Relaxed surfaces of Bi2Te6Ca9 (P21/c)

Miller indices refer to the conventional cell with roughly a = 7.8 Å, b = 33.5 Å, c = 9.0 Å, beta = 106.7°. A slab's termination, or an adsorbate's site, needn't be the most stable one. Unless it was free, the lattice is the bulk crystal's, which may come from another functional.

A (10-1) slab (16 Bi, 72 Ca and 48 Te atoms), relaxed in r2SCAN+rVV10 with the first 76 atoms held:
136
Lattice="10.0814 0 0 0 33.4803 0 0 0 30.9585" pbc="T T F"
Bi 5.022 5.841 11.957
Te 5.012 11.014 11.962
Ca 5.018 21.562 12.023
Ca 5.08 28.682 11.955
Ca 2.048 4.822 12.252
Ca 1.987 11.942 12.321
Bi 2.045 22.581 12.319
Te 2.055 27.754 12.314
Te 9.119 3.803 12.613
Te 9.069 12.969 12.601
Ca 9.081 23.261 12.574
Ca 9.06 26.966 12.598
Ca 6.025 2.907 12.864
Ca 6.035 13.9 12.885
Te 3.014 1.922 13.192
Te 3.022 14.823 13.185
Bi 6.4 25.063 13.204
Ca 3.286 25.143 13.424
Ca 0.014 0.926 13.514
Ca 0.018 15.814 13.509
Te 7.067 0 13.809
Te 7.067 16.74 13.809
Ca 4.034 17.667 14.108
Ca 4.038 32.554 14.104
Ca 0.766 8.338 14.193
Bi 7.734 8.417 14.413
Te 1.03 18.658 14.432
Te 1.038 31.558 14.425
Ca 8.099 19.58 14.732
Ca 8.109 30.574 14.753
Ca 5.074 6.515 15.019
Ca 5.053 10.219 15.043
Te 5.064 20.511 15.016
Te 5.015 29.677 15.004
Te 1.997 5.726 15.303
Bi 2.007 10.899 15.298
Ca 2.065 21.539 15.296
Ca 2.004 28.658 15.365
Ca 9.115 11.918 15.594
Ca 9.053 4.798 15.662
Te 9.122 22.466 15.655
Bi 9.112 27.639 15.66
Te 6.054 3.771 15.942
Ca 6.045 23.255 15.94
Ca 6.066 26.959 15.915
Te 6.104 12.937 15.954
Ca 3.02 2.84 16.226
Ca 3.01 13.833 16.205
Te 0.007 1.917 16.526
Te -0.001 14.818 16.533
Bi 3.385 25.157 16.546
Ca 0.271 25.078 16.766
Ca 7.084 0.927 16.851
Ca 7.081 15.814 16.855
Te 4.052 0 17.15
Te 4.052 16.74 17.15
Ca 1.023 17.666 17.445
Ca 1.02 32.554 17.449
Ca 7.833 8.403 17.534
Bi 4.719 8.323 17.754
Te 8.105 18.662 17.767
Te 8.097 31.563 17.774
Ca 5.094 19.647 18.095
Ca 5.084 30.64 18.074
Te 2 20.543 18.345
Ca 2.038 6.521 18.385
Ca 2.059 10.225 18.36
Te 2.05 29.71 18.358
Bi 9.074 5.841 18.64
Te 9.064 11.014 18.645
Ca 9.132 28.682 18.638
Ca 9.071 21.562 18.706
Ca 6.1 4.822 18.935
Ca 6.039 11.942 19.004
Bi 6.097 22.581 19.002
Te 6.107 27.754 18.996
Bi 3.579 8.256 7.682
Ca 6.656 8.348 7.683
Bi 8.036 10.969 8.431
Te 8.035 5.683 8.477
Ca 1.032 6.484 8.537
Ca 1.028 10.224 8.511
Ca 5.093 12.004 9.02
Ca 4.96 4.817 9.055
Te 1.981 3.689 9.185
Te 2.068 12.975 9.257
Ca 9.045 13.846 9.61
Ca 9.029 2.836 9.666
Te 6.023 1.884 9.771
Te 6.036 14.882 9.817
Ca 3.032 0.925 10.285
Ca 3.027 15.827 10.279
Te 0 16.775 10.425
Te 10.077 33.437 10.416
Ca 3.77 8.397 10.826
Ca 7.053 17.668 10.865
Ca 7.044 32.582 10.87
Te 4.051 18.695 11.039
Te 4.046 31.504 11.009
Bi 0.646 8.32 11.115
Ca 1.038 19.647 11.491
Ca 1.025 30.655 11.498
Ca 8.072 10.239 11.6
Te 8.015 20.561 11.631
Te 8.046 29.655 11.551
Ca 8.054 6.517 11.656
Te 3.103 3.821 19.328
Ca 3.065 23.257 19.303
Te 3.073 12.915 19.408
Ca 3.047 26.98 19.358
Ca -0.001 2.907 19.468
Ca 0.013 13.915 19.461
Bi 0.391 25.06 19.843
Te 7.068 1.955 19.919
Te 7.072 14.764 19.949
Ca 4.066 0.928 20.094
Ca 4.075 15.842 20.089
Ca 7.349 25.137 20.133
Te 1.038 0.035 20.534
Te 1.042 16.696 20.542
Ca 8.087 17.665 20.674
Ca 8.091 32.567 20.68
Te 5.083 31.622 21.141
Te 5.096 18.624 21.188
Ca 2.09 19.577 21.292
Ca 2.074 30.586 21.349
Te 9.05 29.715 21.702
Te 9.138 20.429 21.773
Ca 6.159 21.558 21.904
Ca 6.026 28.744 21.939
Ca 0.006 23.224 22.422
Ca 0.009 26.964 22.447
Te 3.084 22.423 22.481
Bi 3.083 27.71 22.527
Bi 7.54 24.996 23.276
Ca 4.463 25.088 23.276

A (11-1) slab (16 Bi, 72 Ca and 48 Te atoms), relaxed in r2SCAN+rVV10 with the first 79 atoms held:
136
Lattice="10.0814 0 0 -4.0521 34.1407 0 0 0 31.5579" pbc="T T F"
Te 7.059 18.829 11.862
Bi 2.348 25.351 11.912
Ca -0.766 25.386 12.143
Te 2.052 12.921 12.235
Ca 4.047 19.675 12.337
Ca -1.042 13.751 12.656
Te 1.012 20.532 12.798
Ca 3.781 8.165 12.897
Bi 0.667 8.044 13.097
Te 6.028 14.652 13.171
Ca -1.987 21.485 13.273
Ca 8.067 6.153 13.362
Bi 5.022 5.436 13.479
Ca 2.048 4.379 13.57
Te 9.119 3.31 13.724
Ca 3.029 15.566 13.681
Ca 6.025 2.381 13.794
Te 5.07 22.324 13.807
Te 3.014 1.352 13.923
Ca 0.014 0.312 14.044
Ca 8.088 9.791 14.064
Te 0 16.416 14.152
Ca 1.993 23.042 14.24
Te 3.015 33.487 14.152
Ca -0.014 32.521 14.26
Te -3.014 31.481 14.38
Te 5.012 10.509 14.497
Ca 4.056 30.451 14.51
Ca 7.052 17.266 14.622
Te 0.963 29.523 14.58
Ca -2.048 28.453 14.734
Bi 5.06 27.396 14.825
Ca 2.014 26.679 14.941
Ca 1.987 11.348 15.03
Te 4.053 18.181 15.133
Bi -0.667 24.789 15.207
Ca 6.3 24.668 15.407
Te -1.012 12.301 15.506
Ca 1.042 19.082 15.647
Ca 6.035 13.158 15.967
Te -2.052 19.912 16.069
Ca 0.766 7.447 16.161
Bi 7.734 7.482 16.392
Te 3.022 14.004 16.442
Ca 5.074 5.498 16.614
Ca 5.018 20.841 16.622
Te 1.997 4.668 16.739
Ca 9.053 3.689 16.909
Te 6.054 2.626 16.982
Ca 0.018 14.912 16.954
Ca 3.02 1.658 17.079
Bi 2.045 21.782 17.111
Te 0.007 0.694 17.192
Ca 3.032 33.8 17.316
Ca 5.053 9.126 17.363
Te 7.067 15.762 17.429
Te 0 32.833 17.429
Ca -1 22.399 17.494
Ca -3.032 31.865 17.541
Bi 2.007 9.743 17.746
Te 4.045 30.83 17.665
Ca 1.032 29.867 17.779
Ca 4.034 16.612 17.904
Ca 5.08 27.836 17.948
Te -2.002 28.898 17.875
Te 2.055 26.856 18.119
Ca -0.966 10.684 18.235
Ca -1.022 26.027 18.243
Te 1.03 17.521 18.416
Bi 6.4 24.043 18.465
Ca 3.286 24.077 18.697
Te 6.104 11.612 18.789
Ca -1.983 18.367 18.891
Ca 3.01 12.443 19.21
Te 5.064 19.224 19.351
Ca 7.833 6.857 19.45
Bi 4.719 6.736 19.65
Te -0.001 13.344 19.724
Ca 2.065 20.177 19.827
Ca 3.591 11.098 7.892
Te 0.811 12.008 7.9
Ca 8.087 12.886 8.75
Te 5.018 13.604 8.806
Ca 1.948 14.473 9.545
Bi 3.613 8.629 9.719
Te -1.035 15.49 9.886
Te 8.071 5.797 9.989
Ca 6.69 8.469 10.001
Te 2.024 3.805 10.317
Ca 1.008 6.63 10.282
Ca 5.029 4.733 10.481
Ca 6.018 16.206 10.533
Te 6.058 1.846 10.555
Ca 9.071 2.801 10.674
Ca 0.954 10.431 10.753
Te 3.021 17.119 10.788
Te 6.041 34.023 10.81
Ca 3.046 0.803 10.905
Bi 7.968 10.979 11.138
Te -0.001 31.97 11.051
Ca 2.991 33.036 11.123
Te 4.008 30.098 11.222
Ca -3.028 31.065 11.345
Te -2.055 28.023 11.445
Ca 0.003 17.933 11.513
Ca 1.085 28.887 11.564
Ca 5.05 12.048 11.719
Ca 4.883 27.203 11.8
Ca 2.13 4.973 19.829
Ca 6.059 3.356 20.038
Bi 9.155 4.213 20.109
Ca 7.067 14.225 20.103
Ca 0.004 1.175 20.277
Te 3.103 2.062 20.257
Te -0.928 21.048 20.329
Te 7.067 0.153 20.487
Ca 0.03 33.256 20.492
Ca 4.023 31.339 20.706
Te -3.018 32.254 20.737
Te 4.07 15.085 20.754
Ca 6.083 21.709 20.902
Ca -2.003 29.265 20.971
Te 1.022 30.277 20.965
Ca 1.083 15.977 21.073
Te 4.97 28.295 21.145
Ca 1.95 27.307 21.2
Ca 6.043 25.478 21.37
Bi -1.014 26.243 21.519
Te -1.951 16.676 21.632
Ca 0.197 23.515 21.829
Bi 3.306 23.553 21.791
Ca 5.181 17.819 22.144
Te 2.045 18.674 22.697
Ca -1.036 19.245 22.869
Bi 6.403 20.375 23.785
Ca 3.552 21.152 23.766

A (12-1) slab (16 Bi, 72 Ca and 48 Te atoms), relaxed in r2SCAN+rVV10 with the first 58 atoms held:
136
Lattice="10.0814 0 0 1.9771 36.0496 0 0 0 28.782" pbc="T T F"
Ca 10.067 0.27 11.835
Ca 1.011 14.123 11.775
Te 9.045 35.274 11.765
Te 3.015 1.239 11.905
Te 9.044 19.264 11.905
Ca 6.044 2.208 11.974
Te 9.043 3.253 12.045
Ca 6.996 24.404 12.035
Ca 1.973 4.289 12.105
Te 5.067 5.214 12.204
Ca 8.077 6.294 12.247
Ca 9.81 10.139 12.274
Bi 0.97 7.35 12.35
Ca 4.015 8.076 12.366
Bi 6.696 9.984 12.448
Te 8.081 14.936 12.488
Ca 6.011 20.013 12.526
Bi 4.022 25.241 12.687
Ca 4.987 15.676 13.053
Te 3.007 20.813 13.195
Ca 11.058 25.778 13.176
Ca 4.036 11.526 13.717
Te 1.976 16.468 13.722
Ca 10.076 21.559 13.816
Te 0.959 12.153 14.273
Ca 9.058 17.274 14.391
Te 7.042 22.318 14.425
Bi 8.377 27.217 14.429
Ca 11.037 29.209 14.572
Te 4.032 30.047 14.6
Ca 7.057 31.042 14.611
Ca 5.263 27.21 14.663
Te 10.056 32.1 14.732
Ca 3.009 33.069 14.813
Te 6.022 34.037 14.876
Ca 9.026 35.078 14.943
Te 0 0 15.008
Ca 8.016 12.881 14.95
Te 6.029 18.025 15.008
Ca 3.032 0.972 15.073
Te 6.037 2.012 15.14
Ca 4.043 23.168 15.065
Ca 9.049 2.98 15.203
Te 2.002 3.95 15.284
Ca 5.001 5.008 15.405
Te 8.026 6.002 15.416
Ca 1.022 6.841 15.444
Ca 6.795 8.84 15.353
Bi 3.682 8.832 15.586
Te 5.017 13.732 15.591
Ca 3 18.775 15.625
Te 11.099 23.897 15.742
Ca 1.983 14.491 16.2
Te 10.082 19.581 16.293
Ca 8.022 24.524 16.299
Ca 1 10.272 16.84
Te 9.051 15.236 16.821
Ca 7.071 20.374 16.963
Te 7.734 19.143 7.511
Ca 9.555 13.848 7.771
Te 6.743 14.555 8.024
Bi 4.141 30.18 8.224
Te 9.982 32.433 8.284
Ca 5.013 19.978 8.449
Te 5.991 34.536 8.434
Ca 11.296 29.692 8.548
Ca 6.886 31.578 8.526
Ca 3.034 33.285 8.546
Te 10.074 0.361 8.588
Te 6.039 2.407 8.729
Ca 9.029 35.424 8.707
Ca 2.988 1.372 8.845
Te 1.998 4.404 8.841
Te 2.011 20.607 8.807
Ca 9.072 3.281 8.972
Te 8.05 6.345 8.969
Te 4.034 8.365 9.029
Ca 4.003 15.407 9.004
Ca 5.015 5.284 9.105
Bi 9.683 11.113 9.244
Te 0.969 16.01 9.21
Ca 0.966 7.27 9.264
Ca 7.056 9.134 9.395
Ca 2.681 11.021 9.411
Ca 9.006 21.214 9.4
Te 7.043 26.383 9.603
Ca 7.977 17.107 9.695
Ca 4.247 27.309 10.05
Te 6.012 22.119 10.242
Ca 7.011 12.772 10.589
Te 4.956 17.705 10.694
Ca 2.967 22.789 10.823
Bi 3.941 13.181 11.129
Ca 1.922 18.579 11.115
Te 10.022 23.522 11.406
Ca 8.328 28.318 11.432
Ca 3.989 30.585 11.446
Bi 11.468 28.662 11.452
Ca 10.045 32.161 11.526
Bi 7.07 31.156 11.554
Te 2.923 33.401 11.685
Ca 6.047 34.216 11.664
Ca 6.017 16.11 17.344
Ca 2.225 26.221 17.367
Bi 7.877 10.799 17.488
Ca 4.828 11.345 17.496
Ca 8.098 28.159 17.493
Bi 5.323 26.176 17.621
Te 4.051 21.246 17.674
Ca 3.945 30.011 17.691
Ca 10.058 31.921 17.825
Bi 11.083 28.875 17.925
Te 6.962 30.924 17.88
Ca 6.003 33.968 17.942
Te 2.997 32.924 18.049
Te 3.035 16.714 18.092
Ca 11.053 21.798 18.143
Ca 1.991 35.89 18.082
Ca 6.023 1.865 18.245
Te 9.033 34.885 18.178
Te 3.005 0.862 18.297
Te 9.109 2.775 18.419
Ca 1.994 3.949 18.388
Ca 8.085 5.661 18.495
Bi 0.616 7.375 18.534
Ca 3.615 7.497 18.519
Ca 10.176 17.647 18.626
Bi 5.058 4.878 18.669
Te 2.22 12.469 18.683
Ca 9.378 12.953 18.872
Bi 8.267 22.809 19.053
Ca 5.405 23.616 19.165
Te 7.054 18.156 19.548
Ca 4.024 18.988 19.711
Te 1.265 19.719 20.71
Ca 8.502 20.479 20.879
